Relaxed structures: amorphous SiO2/HfO2 with an oxide layer of 75% Cs and 25% Ac

Each slab has the added oxide between SiO2 below and HfO2 above. Learned potentials melted, quenched and relaxed it. DFT then relaxed only its middle, for up to 12 steps.

A slab (Ac2Cs6Hf24O102Si24), relaxed in r2SCAN:
158
Lattice="10.5 0 0 0 10.5 0 0 0 31" pbc="T T F"
O 0.493 5.216 5.465
O 2.573 7.153 5.653
O 10.473 7.84 5.908
O 10.097 2.412 6.068
Si 1.056 6.641 6.09
O 5.292 7.533 6.172
O 3.752 9.564 6.205
O 7.954 8.522 6.318
Si 0.107 3.94 6.457
O 7.368 5.939 6.532
Si 3.743 7.962 6.505
O 5.491 1.182 6.671
Si 6.806 7.455 6.788
O 10.063 10.273 6.795
O 2.925 1.389 6.944
Si 9.496 8.738 6.86
Si 4.159 0.345 7.097
O 8.011 1.134 7.205
Si 9.605 1.288 7.176
O 1.523 3.655 7.161
O 6.892 3.44 7.325
O 9.396 4.462 7.394
Si 6.64 1.864 7.602
Si 7.82 4.749 7.558
O 1.114 6.364 7.682
Si 2.595 2.684 7.834
O 3.295 7.754 8.069
O 3.906 3.559 8.153
O 6.683 7.696 8.4
O 9.544 8.254 8.421
O 5.128 5.672 8.621
O 4.412 10.347 8.633
O 10.08 1.79 8.67
Si 2.109 6.927 8.814
O 7.615 5.301 9.076
O 6.284 1.548 9.168
O 2.072 2.208 9.27
Si 4.027 4.717 9.274
Si 6.416 6.373 9.284
O 0.781 10.253 9.54
O 2.707 5.614 9.557
Si 0.743 1.371 9.707
Si 0.008 8.811 9.707
O 1.228 7.757 9.843
Si 5.215 0.532 9.867
O 4.518 4.095 10.657
O 4.14 1.288 10.811
O 6.24 6.718 10.809
O 5.922 9.957 10.874
O 9.722 8.863 11.12
O 0.394 1.899 11.193
Cs 9.526 5.094 11.561
O 6.847 3.777 12.049
Si 5.307 3.987 12.088
Si 3.892 1.424 12.403
Si 5.846 6.711 12.36
Si 5.649 9.553 12.435
O 4.976 8.078 12.585
Si 10.465 9.055 12.633
O 1.38 8.446 12.736
O 2.358 1.267 12.84
Si 0.755 1.523 12.751
O 4.955 5.457 12.822
O 4.471 2.833 12.93
O 10.418 0.17 13.048
O 4.724 0.199 13.108
O 7.256 6.815 13.147
O 7.042 9.429 13.255
O 0.292 2.687 13.744
O 9.382 8.393 13.691
Cs 7.8 1.727 13.787
Si 7.823 8.14 13.926
O 9.74 5.019 14.46
Cs 2.771 6.963 14.494
Si 0.395 3.968 14.906
O 1.905 4.355 15.15
O 7.491 7.827 15.457
Cs 3.64 1.827 16.095
O 6.65 2.784 16.284
O 10.196 3.426 16.306
Ac 7.981 4.792 16.257
O 6.487 10.369 16.368
Cs 0.161 9.369 16.974
Hf 6.548 8.511 17.12
O 4.553 8.41 17.277
O 9.138 1.113 17.385
Hf 7.237 1.327 17.501
O 7.364 6.624 17.926
Cs 3.156 5.406 18.108
O 1.38 1.493 18.244
Hf 10.341 2.666 18.171
O 8.254 3.424 18.268
O 7.674 9.416 18.456
O 4.541 0.482 19.085
O 0.745 4.336 19.112
Hf 3.976 9.106 19.071
O 2.103 8.445 19.452
O 7.081 1.273 19.665
O 5.534 7.799 19.698
O 6.243 4.609 19.847
Hf 7.431 6.441 19.947
Hf 7.908 3.225 20.208
Hf 8.305 9.832 20.227
O 10.233 10.031 20.176
O 9.772 2.51 20.314
O 8.844 7.864 20.489
Ac 1.752 1.133 20.613
O 8.786 5.049 20.635
Hf 0.603 8.257 20.946
Hf 5.431 0.882 21.006
O 4.168 2.503 20.982
Hf 0.312 4.509 21.034
O 3.859 5.9 21.215
O 4.266 9.584 21.16
Hf 5.006 4.261 21.391
O 1.049 6.339 21.501
Hf 4.777 7.604 21.561
O 6.906 9.974 21.68
O 6.623 2.784 21.764
O 1.533 3.133 21.778
O 6.461 6.432 21.771
O 1.642 9.575 21.859
O 0.204 1.052 23.394
O 5.453 1.055 23.398
O 0.205 4.553 23.39
O 5.454 4.559 23.4
O 0.202 8.053 23.391
O 5.453 8.055 23.401
O 2.733 1.052 23.598
O 7.983 1.051 23.584
O 2.735 4.55 23.594
O 7.984 4.551 23.586
O 7.98 8.049 23.592
O 2.734 8.053 23.596
Hf 1.621 2.801 23.88
Hf 6.869 2.801 23.876
Hf 1.621 6.301 23.876
Hf 6.866 6.299 23.883
Hf 1.62 9.801 23.879
Hf 6.868 9.801 23.878
Hf 9.454 1.049 24.976
Hf 4.208 1.051 24.986
Hf 9.456 4.549 24.975
Hf 4.206 4.551 24.987
Hf 9.457 8.048 24.977
Hf 4.206 8.052 24.988
O 0.252 6.299 25.347
O 0.252 2.804 25.35
O 3.061 2.802 25.411
O 5.504 2.805 25.352
O 8.31 2.799 25.399
O 3.06 6.302 25.407
O 5.503 6.302 25.362
O 8.311 6.297 25.405
O 0.253 9.798 25.35
O 3.062 9.802 25.41
O 5.505 9.804 25.357
O 8.312 9.802 25.4

A slab (Ac2Cs6Hf24O102Si24), relaxed in r2SCAN:
158
Lattice="10.5 0 0 0 10.5 0 0 0 30" pbc="T T F"
O 1.396 0.926 5.05
O 4.021 1.155 5.092
O 2.792 8.955 5.097
O 6.609 2.054 5.246
O 0.823 3.657 5.356
Si 2.76 0.124 5.51
O 9.337 1.757 5.497
O 4.261 6.503 5.547
O 4.731 3.863 5.62
Si 0.438 2.083 5.74
Si 5.057 2.26 5.778
O 1.676 6.366 5.945
Si 2.963 7.455 5.928
O 9.622 5.495 6.157
Si 7.914 2.068 6.251
Si 0.707 5.04 6.294
Si 5.08 5.308 6.345
O 6.716 5.609 6.358
Si 8.201 5.135 6.927
O 8.079 3.522 6.955
O 2.84 0.066 7.13
O 0.707 1.94 7.322
O 7.493 1.018 7.441
O 5.08 1.998 7.391
O 3.342 8.028 7.405
O 5.368 9.921 7.704
O 1.086 4.467 7.806
O 4.499 5.243 7.875
Si 3.788 9.513 7.898
Si 6.01 0.874 8.12
O 8.447 5.785 8.384
Si 0.792 3.009 8.525
O 6.756 3.82 9.362
Si 4.458 5.618 9.439
O 1.928 2.417 9.502
O 10.018 3.365 9.517
Si 7.335 5.364 9.55
O 3.841 9.16 9.486
O 6.349 1.199 9.704
O 5.982 6.249 9.728
O 3.246 6.65 9.724
O 4.154 4.341 10.333
Si 2.958 8.096 10.341
O 1.459 8.701 10.37
Si 6.721 2.645 10.491
O 3.687 0.74 10.768
O 8.311 5.225 10.811
Si 2.415 1.657 10.874
Si 9.3 3.904 10.882
O 8.208 2.676 11.204
O 1.123 0.741 11.397
O 5.592 2.716 11.637
O 9.737 9.414 11.571
Si 0.823 9.644 11.566
Ac 5.527 10.021 11.736
Si 4.203 3.699 11.849
O 3.528 8.087 11.886
O 7.313 8.427 11.918
O 2.816 2.805 11.974
O 10.294 4.423 12.036
O 1.465 6.469 12.508
Si 8.777 8.5 12.544
O 9.445 7.018 12.774
O 4.389 4.663 13.044
Si 0.045 5.794 13.027
O 1.456 9.104 12.974
Si 2.374 7.696 13.106
O 6.425 0.135 13.802
Cs 6.705 5.888 13.777
O 8.757 9.335 13.979
Cs 10.361 1.975 14.205
O 0.017 5.261 14.503
O 2.976 7.516 14.52
Si 7.483 9.994 14.835
Cs 2.914 4.692 15.502
O 6.774 8.691 15.54
Cs 3.955 9.967 15.473
O 8.036 0.528 15.952
Cs 0.17 8.332 16.236
O 6.426 6.319 16.66
Si 6.552 7.931 16.985
O 0.125 0.806 17.132
Cs 9.212 5.129 17.159
O 3.324 1.601 17.27
O 5.037 3.702 17.456
O 5.165 8.385 17.641
Hf 8.699 1.075 17.854
O 7.895 8.111 17.88
O 2.141 9.316 18.019
Hf 1.828 0.691 18.186
Hf 5.604 5.413 18.262
Hf 4.771 2.137 18.607
O 9.412 2.755 18.611
O 6.702 1.36 18.831
O 3.813 5.804 19.098
O 6.935 4.363 19.236
O 8.87 10.22 19.22
O 3.592 0.432 19.551
Ac 3.737 8.386 19.612
O 0.008 5.111 19.746
O 6.291 6.837 19.807
O 3.517 3.033 19.928
Hf 7.894 8.324 19.932
O 1.034 1.421 20.021
O 10.312 8.325 20.154
Hf 10.155 3.167 20.414
O 6.239 9.436 20.472
Hf 3.253 4.934 20.833
Hf 7.037 0.728 20.883
Hf 10.339 10.314 20.894
Hf 7.071 5.317 20.967
Hf 0.112 6.55 21.043
O 2.125 6.658 21.003
O 9.012 1.537 21.068
O 8.507 6.783 21.104
Hf 3.162 1.355 21.2
O 5.201 1.485 21.253
O 1.629 3.788 21.487
O 8.68 4.13 21.488
O 5.163 4.609 21.483
O 1.803 9.909 21.482
O 8.533 9.555 21.569
O 3.446 0.262 23.095
O 6.936 0.263 23.096
O 10.436 0.262 23.093
O 3.444 5.511 23.094
O 6.938 5.513 23.094
O 10.44 5.514 23.093
O 3.442 2.981 23.284
O 6.944 2.983 23.286
O 10.44 2.982 23.282
O 3.44 8.233 23.294
O 6.934 8.232 23.295
O 10.436 8.234 23.297
Hf 1.692 4.096 23.571
Hf 5.193 4.099 23.571
Hf 8.692 4.097 23.573
Hf 1.688 9.345 23.578
Hf 5.188 9.349 23.583
Hf 8.685 9.346 23.58
Hf 3.44 1.51 24.678
Hf 6.94 1.511 24.68
Hf 10.438 1.51 24.677
Hf 3.438 6.757 24.683
Hf 6.935 6.757 24.684
Hf 10.437 6.756 24.683
O 1.688 0.211 25.05
O 1.688 5.457 25.049
O 5.189 0.214 25.059
O 8.685 0.211 25.052
O 1.689 2.652 25.096
O 5.191 2.657 25.098
O 8.693 2.655 25.102
O 5.189 5.46 25.053
O 8.689 5.459 25.051
O 1.688 7.9 25.105
O 5.185 7.904 25.112
O 8.684 7.901 25.107

A slab (Ac2Cs6Hf24O102Si24), relaxed in r2SCAN:
158
Lattice="10.5 0 0 0 10.5 0 0 0 30" pbc="T T F"
O 1.267 0.123 5.05
O 6.557 0.323 5.244
O 2.345 2.781 5.222
O 0.49 7.967 5.154
O 9.202 10.196 5.291
O 3.813 0.568 5.362
O 9.549 5.747 5.543
Si 0.176 9.542 5.622
Si 2.338 1.19 5.679
O 1.743 5.409 5.707
O 5.148 8.707 5.651
O 7.135 4.186 5.868
O 4.388 4.452 5.935
Si 0.481 6.482 5.94
Si 5.132 10.328 5.907
O 7.004 6.656 5.963
Si 2.765 4.144 6.077
Si 8.097 5.47 6.243
Si 7.849 10.387 6.175
Si 6.256 7.944 6.582
Si 5.749 4.013 6.758
O 7.51 8.94 6.846
O 0.181 9.492 7.236
O 1.971 1.234 7.263
O 5.652 2.505 7.312
O 7.8 0.941 7.437
O 5.297 0.058 7.533
O 0.517 6.892 7.514
O 2.685 3.723 7.647
O 8.501 5.274 7.819
O 5.387 7.601 7.913
Si 6.307 1.23 8.084
O 5.978 4.854 8.149
Si 0.326 8.301 8.304
Si 2.272 2.344 8.393
Si 5.691 6.306 8.905
O 9.384 7.81 8.987
Si 8.667 6.324 9.101
O 3.415 1.594 9.333
O 1.483 8.734 9.282
O 1.202 2.846 9.526
O 7.14 6.579 9.631
O 6.525 1.343 9.651
O 4.417 6.311 9.898
O 9.59 5.499 10.17
Si 3.402 1.038 10.868
O 2.434 4.907 10.877
Si 1.525 8.887 10.887
Si 1.67 3.487 10.959
Si 6.597 0.924 11.236
Si 3.406 6.237 11.192
O 2.424 10.244 11.158
O 4.876 0.602 11.416
O 2.368 7.564 11.355
O 10.49 9.091 11.41
O 7.66 10.101 11.369
O 2.628 2.32 11.674
Si 9.798 5.125 11.709
O 0.283 3.81 11.816
Si 9.007 9.484 12.197
O 6.949 2.021 12.282
O 8.336 5.178 12.5
O 4.19 6.103 12.542
O 10.373 6.298 12.742
O 8.397 7.994 12.694
Si 8.82 6.571 13.357
Cs 5.52 8.614 13.45
O 9.445 10.385 13.404
Cs 5.592 3.928 13.808
Cs 1.934 0.265 14.118
Cs 8.998 2.531 14.256
Cs 2.075 5.683 14.35
O 8.472 6.426 14.899
O 4.02 9.669 15.943
Cs 9.577 9.705 16.14
O 1.262 1.897 16.413
O 5.979 7.182 16.517
O 7.258 4.057 16.561
O 2.41 7.37 16.813
Hf 7.63 6.125 16.885
O 5.63 2.076 17.023
O 1.989 4.747 17.002
Hf 4.293 8.186 17.105
O 8.284 1.567 17.402
Si 7.065 2.671 17.395
Hf 0.736 3.28 17.608
O 9.64 4.661 17.646
O 8.743 7.57 17.692
Ac 3.662 1.143 17.787
Si 2.376 6.084 17.797
O 3.893 6.11 18.419
O 4.173 9.387 18.647
O 7.154 5.678 18.869
O 2.059 2.768 19.049
O 7.249 2.959 19.095
O 10.029 2.614 19.23
O 1.555 6.176 19.213
O 7.544 9.827 19.213
O 10.148 9.965 19.158
Hf 8.659 1.004 19.484
Hf 8.879 4.426 19.47
Hf 8.871 8.301 19.524
O 4.877 1.578 20.002
O 9.252 6.32 20.052
Hf 3.557 6.032 20.438
O 5.057 7.311 20.603
Ac 5.536 9.735 20.642
Hf 1.057 2.726 20.799
Hf 6.066 2.848 20.835
O 5.087 4.672 20.784
Hf 6.659 6.155 20.772
Hf 0.805 10.004 20.915
O 10.343 4.353 20.971
Hf 0.567 6.303 20.986
O 10.161 1.061 21.136
O 10.347 8.231 21.053
O 7.452 1.219 21.17
O 7.564 7.956 21.206
O 2.268 0.879 21.258
O 7.629 4.374 21.304
O 2.339 4.567 21.33
O 2.403 7.601 21.298
O 6.387 6.197 22.945
O 1.144 2.697 22.955
O 6.39 2.703 22.96
O 1.135 6.201 22.959
O 1.137 9.691 22.961
O 6.39 9.692 22.954
O 8.916 2.699 23.148
O 3.661 6.197 23.147
O 3.665 9.695 23.148
O 3.668 2.695 23.154
O 8.914 6.199 23.158
O 8.915 9.7 23.161
Hf 2.552 0.945 23.44
Hf 7.803 0.949 23.444
Hf 2.551 4.446 23.438
Hf 7.8 4.449 23.439
Hf 2.547 7.946 23.442
Hf 7.802 7.948 23.439
Hf 5.136 2.696 24.543
Hf 10.387 2.699 24.538
Hf 5.138 6.196 24.53
Hf 10.385 6.198 24.546
Hf 5.136 9.693 24.536
Hf 10.388 9.697 24.548
O 1.181 0.948 24.911
O 6.429 0.946 24.912
O 1.18 4.45 24.91
O 6.43 4.453 24.911
O 1.179 7.949 24.92
O 6.429 7.943 24.907
O 3.99 0.944 24.967
O 9.241 0.955 24.972
O 3.989 4.448 24.964
O 9.238 4.447 24.968
O 3.989 7.946 24.963
O 9.238 7.949 24.973

A slab (Ac2Cs6Hf24O102Si24), relaxed in r2SCAN:
158
Lattice="10.5 0 0 0 10.5 0 0 0 31" pbc="T T F"
O 7.506 3.908 5.496
O 5.923 6.235 5.686
O 10.264 2.8 5.774
Si 8.931 3.667 6.282
O 4.933 3.802 6.329
Si 6.281 4.722 6.258
O 3.517 6.931 6.315
O 5.306 8.948 6.328
O 1.143 0.468 6.404
O 2.437 2.69 6.41
O 4.754 1.205 6.622
O 9.44 5.187 6.592
Si 5.055 7.336 6.552
Si 0.943 2.064 6.689
O 1.452 8.335 6.81
Si 3.985 2.627 6.959
O 1.377 5.684 7.135
Si 2.263 7.018 7.318
Si 4.836 10.209 7.286
Si 1.723 9.815 7.389
O 8.547 2.899 7.665
O 6.855 5.044 7.747
O 3.308 9.922 7.714
Si 10.419 5.594 7.814
O 5.298 7.05 8.139
O 0.447 2.175 8.259
O 3.798 2.827 8.563
O 10.167 6.987 8.59
O 5.816 10.239 8.592
Si 6.586 6.3 8.731
Si 9.658 3 8.844
O 7.691 7.498 8.796
O 1.031 9.946 8.81
O 2.628 7.058 8.899
O 10.247 4.505 8.996
Si 9.058 7.444 9.713
O 6.142 2.062 9.838
Si 4.549 2.52 9.946
Si 5.672 0.469 10.026
O 6.046 5.588 10.077
O 9.128 2.548 10.29
O 9.69 8.819 10.299
Si 0.705 9.437 10.314
O 4.129 1.005 10.442
Si 3.125 7.557 10.351
O 4.419 8.496 10.587
O 1.76 8.287 10.859
O 4.357 3.736 10.985
O 8.765 6.451 10.95
Si 4.894 5.267 11.192
O 3.547 6.189 11.172
O 6.333 10.113 11.199
O 0.741 0.09 11.436
O 6.731 7.576 11.673
Si 9.03 3.254 11.757
Si 5.582 8.721 11.78
O 7.922 4.391 11.85
Si 7.44 6.047 12.014
O 0.048 3.71 12.192
O 5.801 5.422 12.51
O 8.58 2.08 12.848
Si 1.155 0.222 13.027
O 1.727 1.78 13.16
Cs 0.481 6.876 13.204
O 5.066 8.962 13.241
Cs 5.611 2.367 13.406
Si 1.066 3.259 13.406
O 8.076 6.373 13.538
O 1.987 9.579 13.676
O 10.199 0.31 13.877
O 2.064 4.33 13.937
Si 9.366 1.633 14.205
Cs 7.706 9.198 14.346
O 10.38 2.895 14.613
Cs 3.822 6.539 14.573
O 7.421 4.196 14.919
Si 7.609 5.797 14.99
O 8.485 1.588 15.561
O 6.457 6.625 15.698
Cs 3.867 9.895 15.75
O 8.934 5.845 16.043
Hf 8.854 3.595 16.239
Cs 2.394 3.093 16.715
O 6.71 9.479 17.046
O 1.706 6.272 17.05
O 10.37 4.108 17.355
O 7.613 3.26 17.704
Hf 10.322 6.125 17.68
Ac 6.931 7.378 17.975
O 9.601 8.065 17.978
O 4.069 7.791 18.108
Ac 7.413 0.743 18.21
Hf 2.7 6.378 18.805
O 2.614 4.45 19.243
O 8.816 5.576 19.164
O 5.832 5.368 19.335
O 5.282 0.038 19.396
O 9.486 0.073 19.41
O 0.845 6.793 19.469
Hf 7.368 3.998 19.594
Hf 0.012 8.818 19.648
O 2.1 9.58 19.639
Hf 4.238 8.848 19.821
O 6.117 2.512 19.931
O 5.971 7.927 20.345
O 8.771 2.833 20.415
O 3.557 7.05 20.591
O 0.929 2.08 20.863
O 9.354 7.856 20.884
O 3.53 2.039 21.015
Hf 2.281 3.714 21.023
Hf 2.147 0.502 21.144
Hf 5.48 1.099 21.099
Hf 9.365 1.145 21.14
Hf 9.422 5.945 21.092
Hf 5.372 6.144 21.097
O 7.437 0.401 21.405
O 7.469 5.156 21.496
O 0.531 4.798 21.592
O 3.983 10.032 21.624
O 0.366 10.092 21.628
O 3.982 4.687 21.676
O 2.199 0.884 23.273
O 5.7 0.888 23.273
O 9.2 0.883 23.274
O 2.198 6.132 23.257
O 5.696 6.136 23.256
O 9.202 6.132 23.26
O 2.199 3.602 23.457
O 5.701 3.607 23.46
O 9.203 3.602 23.455
O 2.198 8.857 23.464
O 5.7 8.861 23.467
O 9.198 8.857 23.464
Hf 0.451 4.719 23.739
Hf 3.949 4.718 23.738
Hf 7.453 4.719 23.736
Hf 0.449 9.971 23.756
Hf 3.949 9.971 23.755
Hf 7.45 9.973 23.757
Hf 2.198 7.378 24.846
Hf 5.699 7.379 24.846
Hf 9.199 7.38 24.847
Hf 2.2 2.134 24.855
Hf 5.701 2.136 24.855
Hf 9.202 2.137 24.854
O 0.453 0.837 25.232
O 3.95 0.837 25.23
O 7.45 0.839 25.232
O 0.452 6.083 25.215
O 3.948 6.082 25.214
O 7.447 6.084 25.21
O 0.45 3.281 25.273
O 3.949 3.28 25.271
O 7.453 3.281 25.27
O 0.447 8.524 25.277
O 3.947 8.523 25.275
O 7.45 8.525 25.279

A slab (Ac2Cs6Hf24O102Si24), relaxed in r2SCAN:
158
Lattice="10.5 0 0 0 10.5 0 0 0 30" pbc="T T F"
O 0.204 5.249 5.112
O 2.096 7.242 5.245
O 9.776 2.42 5.367
O 7.091 1.838 5.512
O 10 7.893 5.467
O 7.37 8.236 5.45
O 4.869 7.239 5.581
O 8.949 10.359 5.576
Si 0.604 6.722 5.732
Si 10.411 3.842 5.949
Si 8.625 1.405 5.998
Si 8.78 8.806 6.049
O 4.255 3.054 6.117
Si 3.409 7.758 6.09
O 3.461 9.398 6.114
Si 6.324 7.329 6.303
Si 5.748 2.313 6.4
O 1.421 3.504 6.532
O 7.015 5.874 6.492
O 5.224 0.851 6.921
O 9.135 4.276 6.861
Si 2.862 2.906 7.038
Si 3.783 0.12 7.145
O 2.651 1.291 7.108
O 6.499 3.457 7.272
Si 7.624 4.631 7.316
O 0.657 6.54 7.35
O 8.755 1.414 7.642
O 3.221 7.095 7.568
O 8.639 8.682 7.697
O 6.136 8.044 7.766
Si 1.826 6.92 8.391
O 3.176 3.6 8.497
O 3.758 9.966 8.606
Si 7.291 8.768 8.656
O 7.843 4.937 8.88
O 7.026 10.352 8.904
Si 8.14 1.016 9.06
O 4.889 5.552 9.175
O 1.616 8.354 9.179
Si 3.542 4.893 9.506
O 2.075 5.759 9.461
O 7.445 2.34 9.687
Si 2.638 9.511 9.725
O 1.788 0.335 10.109
O 9.192 0.37 10.108
Si 7.804 3.889 10.083
O 7.509 8.026 10.068
Cs 4.74 1.724 10.559
O 9.26 3.817 10.809
O 3.466 4.379 11.111
O 3.344 9.138 11.118
O 6.732 4.368 11.172
O 0.724 2.24 11.459
Si 7.153 8.22 11.624
Si 9.237 0.112 11.71
Si 1.497 0.812 11.671
Si 9.862 2.872 11.982
Cs 0.51 6.71 12.003
O 3.639 6.865 11.997
O 5.675 8.701 11.956
O 8.237 9.375 12.163
O 0.247 10.266 12.179
Si 4.107 8.371 12.343
O 8.869 1.575 12.377
Si 3.657 5.303 12.44
O 7.337 6.761 12.374
Si 6.695 5.225 12.522
O 2.744 0.981 12.604
O 5.187 5.162 13.073
O 10.137 3.867 13.22
O 2.551 5.034 13.518
O 7.532 4.407 13.617
O 3.961 8.736 13.896
Si 9.06 4.414 14.365
Cs 4.678 1.828 14.628
O 9.501 5.904 14.779
O 1.328 7.938 15.019
Cs 9.232 8.779 15.018
Cs 0.845 1.269 15.429
O 9.093 3.253 15.506
Ac 1.469 5.341 15.654
Cs 6.206 6.573 15.716
Hf 3.006 8.478 15.773
O 2.735 3.332 16.235
O 3.466 10.343 16.342
O 3.513 6.637 16.364
Ac 8.678 3.205 17.808
O 10.128 5.316 17.888
O 7.385 1.027 18.024
O 10.043 1.139 17.97
O 7.425 5.423 18.023
O 4.805 8.433 18.021
O 2.336 8.534 17.96
O 10.09 8.487 18.04
Hf 3.265 3.245 18.109
O 2.192 5.129 18.146
O 7.586 8.451 18.086
O 2.179 1.427 18.195
O 4.702 1.786 18.402
O 4.712 4.743 18.433
Hf 3.554 10.326 18.376
Hf 3.608 6.706 18.47
Hf 8.915 6.818 18.541
Hf 8.861 10.131 18.568
Hf 6.229 1.327 19.609
Hf 0.813 1.466 19.635
Hf 0.845 4.982 19.641
Hf 6.266 5.141 19.634
Hf 0.988 8.506 19.61
Hf 6.146 8.487 19.581
O 10.271 3.251 19.686
O 5.026 10.189 19.824
O 7.074 3.234 19.939
O 5.053 6.783 19.916
O 10.28 6.775 20.007
O 10.251 10.171 20.032
O 2.316 3.306 20.056
O 2.315 6.835 20.071
O 7.584 6.783 20.14
O 2.287 10.177 20.069
O 7.547 10.179 20.151
O 1.118 1.494 21.764
O 6.367 1.493 21.765
O 1.118 4.992 21.762
O 6.367 4.993 21.767
O 1.117 8.498 21.763
O 6.367 8.492 21.763
O 3.646 1.497 21.958
O 8.896 1.49 21.964
O 3.646 4.996 21.96
O 8.894 4.989 21.96
O 3.645 8.498 21.956
O 8.895 8.494 21.962
Hf 2.532 3.246 22.247
Hf 7.78 3.24 22.25
Hf 2.531 6.748 22.244
Hf 7.781 6.742 22.249
Hf 2.529 10.247 22.245
Hf 7.781 10.243 22.25
Hf 10.368 4.991 23.347
Hf 5.115 8.496 23.347
Hf 10.368 8.495 23.35
Hf 5.115 1.494 23.35
Hf 10.368 1.492 23.352
Hf 5.117 4.995 23.352
O 1.163 3.246 23.72
O 6.412 3.243 23.724
O 1.164 6.747 23.717
O 6.414 6.747 23.723
O 1.159 10.247 23.719
O 6.406 10.243 23.717
O 3.97 3.247 23.776
O 9.221 3.243 23.777
O 3.971 6.748 23.771
O 9.223 6.742 23.772
O 3.964 10.247 23.774
O 9.216 10.243 23.782

A slab (Ac2Cs6Hf24O102Si24), relaxed in r2SCAN:
158
Lattice="10.5 0 0 0 10.5 0 0 0 30" pbc="T T F"
O 7.592 0.254 5.101
O 5.003 0.852 5.091
O 8.409 8.034 5.106
O 10.147 10.115 5.327
O 2.281 0.068 5.378
O 4.732 4.597 5.541
O 7.334 5.437 5.478
O 6.743 2.852 5.647
Si 8.635 9.6 5.629
Si 6.46 1.243 5.761
O 3.147 2.494 5.845
O 2.041 4.934 5.815
Si 3.574 0.929 5.89
O 9.927 5.965 5.911
Si 8.407 6.592 5.937
Si 6.264 4.363 6.096
Si 3.355 4.049 6.229
Si 0.918 10.482 6.276
Si 0.693 5.272 6.682
O 0.814 1.424 6.998
O 8.428 9.501 7.238
O 0.218 3.897 7.347
O 3.861 0.274 7.365
O 6.341 0.931 7.354
O 7.872 6.981 7.429
O 5.873 8.886 7.545
O 0.94 9.397 7.48
O 6.105 4.55 7.728
O 3.555 4.084 7.855
O 1.153 6.205 7.91
Si 7.405 8.448 7.933
Si 5.293 10.36 8.006
Si 0.314 2.493 8.088
O 9.287 2.164 8.481
Si 4.897 4.13 8.769
Si 0.526 9.519 9.092
O 1.359 2.548 9.311
Si 0.972 6.606 9.471
O 0.161 8.003 9.518
O 5.314 2.826 9.603
O 7.421 8.329 9.561
O 9.709 10.415 9.588
O 5.245 10.492 9.595
O 4.676 5.371 9.688
Si 9.115 1.426 9.923
O 1.794 9.983 9.975
O 2.428 6.728 10.197
O 4.838 7.808 10.232
O 0.083 5.638 10.433
O 7.636 1.796 10.46
Si 3.97 6.476 10.569
Si 6.374 7.958 10.752
Si 1.179 2.459 10.921
Si 6.253 2.578 10.915
O 10.107 2.009 11.091
Si 5.192 10.417 11.208
O 2.183 1.434 11.607
O 1.462 3.861 11.645
O 6.795 6.63 11.57
Si 2.185 10.29 11.564
O 6.335 3.973 11.724
O 6.315 9.316 11.693
O 5.538 1.396 11.795
O 3.777 9.925 11.77
Si 0.45 5.095 11.936
O 4.329 5.945 12.061
Si 5.921 5.456 12.434
Cs 9.343 8.412 12.462
O 1.324 9.631 12.68
O 9.744 4.675 12.951
O 1.05 6.206 12.974
O 6.077 5.486 13.973
Si 10.455 5.634 14.23
Cs 3.252 7.757 14.211
Cs 0.08 1.682 14.352
O 9.511 6.752 14.782
Cs 5.507 1.63 15
O 0.749 4.686 15.226
O 2.598 1.879 15.57
Cs 7.627 4.656 16.214
Cs 7.793 8.66 16.207
Ac 2.574 3.91 16.768
Ac 2.478 0.164 17.044
O 4.902 10.052 16.991
O 0.037 10.257 17.017
O 4.915 3.351 17.063
O 1.502 2.214 18.367
O 6.464 1.385 18.73
O 1.111 4.942 18.78
O 3.769 5.088 18.83
O 1.056 8.236 18.802
O 9.03 8.236 18.819
O 6.346 8.255 18.793
O 3.897 1.32 18.86
O 9.13 4.862 18.891
O 6.332 4.991 18.854
O 3.811 8.339 18.896
Hf 10.218 9.944 18.903
Hf 5.226 10.108 18.95
O 9.33 1.444 18.974
Hf 5.254 3.088 18.978
Hf 10.434 3.199 19.304
Hf 5.155 6.647 19.337
Hf 10.421 6.61 19.313
O 1.437 10.372 19.958
Hf 2.483 8.472 20.347
Hf 7.793 1.37 20.353
Hf 2.583 1.521 20.374
Hf 2.512 4.937 20.408
Hf 7.719 4.874 20.407
Hf 7.71 8.382 20.412
O 6.678 3.12 20.545
O 6.651 10.127 20.519
O 3.908 3.202 20.724
O 1.352 6.643 20.712
O 1.33 3.179 20.752
O 6.588 6.639 20.767
O 3.836 10.146 20.826
O 9.147 10.058 20.804
O 9.141 3.179 20.898
O 9.134 6.634 20.867
O 3.86 6.656 20.889
O 2.733 1.401 22.507
O 7.981 1.404 22.518
O 2.73 4.905 22.511
O 7.977 4.907 22.523
O 2.728 8.396 22.507
O 7.976 8.399 22.52
O 0.008 1.402 22.712
O 5.261 1.4 22.708
O 0.006 4.902 22.712
O 5.26 4.9 22.705
O 0.004 8.397 22.716
O 5.257 8.398 22.713
Hf 4.146 3.149 22.989
Hf 9.394 3.15 23.004
Hf 4.143 6.648 22.992
Hf 9.39 6.65 23.006
Hf 4.148 10.148 22.99
Hf 9.396 10.149 23.001
Hf 1.486 1.398 24.095
Hf 6.731 1.398 24.101
Hf 1.481 4.898 24.097
Hf 6.725 4.899 24.105
Hf 1.484 8.396 24.096
Hf 6.729 8.398 24.105
O 2.779 3.145 24.464
O 8.026 3.146 24.479
O 0.338 3.152 24.526
O 5.583 3.152 24.521
O 0.337 6.646 24.528
O 5.582 6.646 24.524
O 2.779 6.651 24.471
O 8.026 6.654 24.484
O 0.339 10.15 24.524
O 2.779 10.146 24.46
O 5.584 10.15 24.524
O 8.026 10.151 24.473
